Relaxed point defects in In4GeS4 (Pa-3)

Each is one defect in a periodic cell, named by the atoms that it adds and removes. Nearby atoms may have rearranged, and its site needn't be the most stable one. Unless it was free, the lattice is the bulk crystal's, which may come from another functional.

One interstitial Ga atom (GaGe8In32S32, charge +3), loosely relaxed in r2SCAN:
73
Lattice="12.3044 0 0 0 12.3044 0 0 0 12.3044" pbc="T T T"
In 11.488 2.51 0.408
In 6.988 8.981 0.412
Ga 1.288 5.338 0.51
In 8.823 5.826 0.621
In 9.497 11.839 0.752
S 9.109 2.054 0.93
S 9.372 8.254 0.939
S 7.066 11.395 0.912
S 11.365 5.029 0.978
Ge 1.245 1.132 1.27
Ge 5.042 7.48 1.309
S 5.235 3.055 2.123
S 0.968 9.137 2.128
In 2.8 2.634 2.746
S 2.024 5.189 2.746
In 3.441 8.984 2.744
In 5.798 5.438 2.782
In 0.406 11.515 2.86
S 8.337 5.209 3.03
S 4.057 11.426 3.03
S 10.2 11.351 3.133
In 8.889 2.722 3.39
In 9.524 8.906 3.426
In 6.583 11.588 3.361
In 11.78 5.379 3.511
S 7.073 9.198 4.04
S 11.363 2.977 4.057
Ge 7.384 1.24 4.934
Ge 11.054 7.44 4.964
S 3.01 2.144 5.217
S 5.205 5.222 5.188
S 3.128 8.259 5.193
S 0.947 11.372 5.276
In 3.38 11.913 5.426
In 2.833 5.799 5.486
In 5.411 2.788 5.756
In 0.751 8.946 5.761
In 11.491 3.302 6.567
In 6.905 9.543 6.562
In 8.909 0.395 6.908
In 9.547 6.56 6.929
S 7.124 7.093 7.011
S 11.347 0.897 7.098
S 9.156 4.054 7.11
S 9.295 10.187 7.082
Ge 1.171 4.853 7.338
Ge 4.938 11.104 7.384
S 5.16 3.157 8.29
S 0.939 9.22 8.301
In 2.69 3.329 8.827
In 0.393 6.838 8.879
In 3.402 9.597 8.861
In 5.716 0.764 8.955
S 4.109 7.119 9.036
S 2.078 0.918 9.22
S 8.229 0.912 9.298
S 10.227 7.054 9.338
In 6.634 6.907 9.417
In 11.86 0.72 9.519
In 9.571 9.533 9.528
In 8.906 3.342 9.552
S 11.361 3.11 10.245
S 7.124 9.254 10.198
Ge 7.347 4.909 10.961
Ge 11.024 11.07 11.059
S 5.175 1.007 11.387
S 2.906 4.252 11.45
In 3.725 6.857 11.445
S 1.15 7.153 11.387
S 3.128 10.167 11.359
In 2.788 0.378 11.589
In 5.421 3.396 11.952
In 0.723 9.658 11.981

One interstitial Ga atom (GaGe8In32S32, charge +1), relaxed in r2SCAN:
73
Lattice="12.3044 0 0 0 12.3044 0 0 0 12.3044" pbc="T T T"
Ga 1.411 4.628 0.411
In 6.915 8.96 0.445
In 11.41 2.673 0.486
In 8.782 5.794 0.779
In 9.51 11.827 0.759
S 9.049 2.04 0.948
S 7.073 11.378 0.945
S 11.172 5.162 1.002
S 9.287 8.269 0.98
Ge 1.181 1.212 1.27
Ge 4.951 7.435 1.267
S 5.142 3.035 2.09
S 0.941 9.131 2.11
In 2.707 2.692 2.819
In 5.666 5.409 2.786
In 3.403 8.929 2.756
In 0.421 11.509 2.811
S 4.054 11.382 3.023
S 2.034 5.187 3.053
S 10.209 11.358 3.142
S 8.173 5.207 3.156
In 8.856 2.75 3.402
In 11.789 5.417 3.43
In 9.524 8.917 3.442
In 6.578 11.556 3.382
S 11.321 3.017 4.051
S 7.071 9.179 4.077
Ge 7.397 1.215 4.92
Ge 11.052 7.423 4.946
S 5.184 5.207 5.213
S 3.133 8.256 5.213
S 0.943 11.355 5.243
S 3.018 2.087 5.254
In 2.773 5.756 5.444
In 3.38 11.868 5.413
In 5.429 2.763 5.68
In 0.748 8.925 5.748
In 11.547 3.343 6.566
In 6.891 9.51 6.598
In 8.921 0.425 6.919
In 9.556 6.577 6.925
S 11.36 0.925 7.109
S 9.192 4.063 7.112
S 7.124 7.072 7.067
S 9.27 10.21 7.108
Ge 1.218 4.877 7.367
Ge 4.937 11.09 7.374
S 5.268 3.1 8.184
S 0.937 9.227 8.277
In 2.81 3.327 8.727
In 5.751 0.738 8.926
In 0.448 6.834 8.943
In 3.385 9.637 8.875
S 4.11 7.196 9.041
S 2.097 0.922 9.192
S 8.26 0.955 9.308
S 10.248 7.074 9.313
In 11.884 0.723 9.538
In 6.61 6.879 9.486
In 8.954 3.406 9.563
In 9.562 9.531 9.551
S 7.118 9.246 10.23
S 11.391 3.101 10.277
Ge 7.417 4.914 11.044
S 3.36 4.235 11.064
Ge 11.055 11.043 11.072
S 5.194 0.905 11.356
In 3.593 6.802 11.429
S 1.07 7.012 11.393
S 3.087 10.202 11.362
In 2.757 0.433 11.587
In 5.553 3.298 11.9
In 0.715 9.496 11.914

One interstitial Ga atom (GaGe8In32S32, charge +2, atomic moments summing to 0.7 μB), relaxed in r2SCAN:
73
Lattice="12.3044 0 0 0 12.3044 0 0 0 12.3044" pbc="T T T"
In 11.469 2.582 0.447
In 6.949 8.958 0.431
Ga 1.297 5.154 0.514
In 8.793 5.79 0.699
In 9.501 11.825 0.755
S 9.097 2.04 0.942
S 7.07 11.375 0.932
S 11.258 5.083 1.008
S 9.328 8.242 0.957
Ge 1.231 1.166 1.264
Ge 4.992 7.441 1.289
S 5.195 3.037 2.096
S 0.956 9.137 2.113
In 2.766 2.656 2.776
In 5.732 5.409 2.787
In 3.423 8.95 2.752
In 0.414 11.516 2.835
S 2.013 5.176 2.931
S 4.056 11.396 3.025
S 8.255 5.195 3.1
S 10.208 11.343 3.134
In 8.873 2.72 3.399
In 9.522 8.9 3.429
In 6.58 11.565 3.374
In 11.766 5.377 3.505
S 11.337 2.976 4.069
S 7.072 9.181 4.057
Ge 7.387 1.22 4.932
Ge 11.048 7.43 4.963
S 3.02 2.107 5.227
S 5.195 5.209 5.202
S 3.13 8.241 5.198
S 0.947 11.356 5.257
In 2.788 5.752 5.425
In 3.383 11.884 5.418
In 5.422 2.775 5.73
In 0.756 8.927 5.75
In 11.524 3.311 6.584
In 6.899 9.52 6.578
In 8.918 0.404 6.914
In 9.546 6.561 6.931
S 7.121 7.075 7.039
S 11.357 0.896 7.108
S 9.176 4.051 7.115
S 9.283 10.191 7.093
Ge 1.21 4.849 7.347
Ge 4.935 11.085 7.381
S 5.217 3.121 8.249
S 0.936 9.214 8.284
In 2.755 3.334 8.81
In 5.733 0.738 8.942
In 0.414 6.821 8.892
In 3.391 9.596 8.863
S 4.112 7.134 9.035
S 2.087 0.917 9.202
S 8.245 0.919 9.304
S 10.236 7.058 9.328
In 11.873 0.72 9.532
In 6.629 6.887 9.451
In 9.568 9.526 9.537
In 8.923 3.362 9.561
S 7.122 9.243 10.216
S 11.372 3.103 10.264
Ge 7.366 4.896 11.001
Ge 11.037 11.054 11.065
S 3.084 4.211 11.28
S 5.192 0.944 11.374
In 3.666 6.808 11.431
S 1.11 7.09 11.375
S 3.118 10.176 11.356
In 2.78 0.395 11.578
In 5.447 3.346 11.904
In 0.726 9.587 11.944
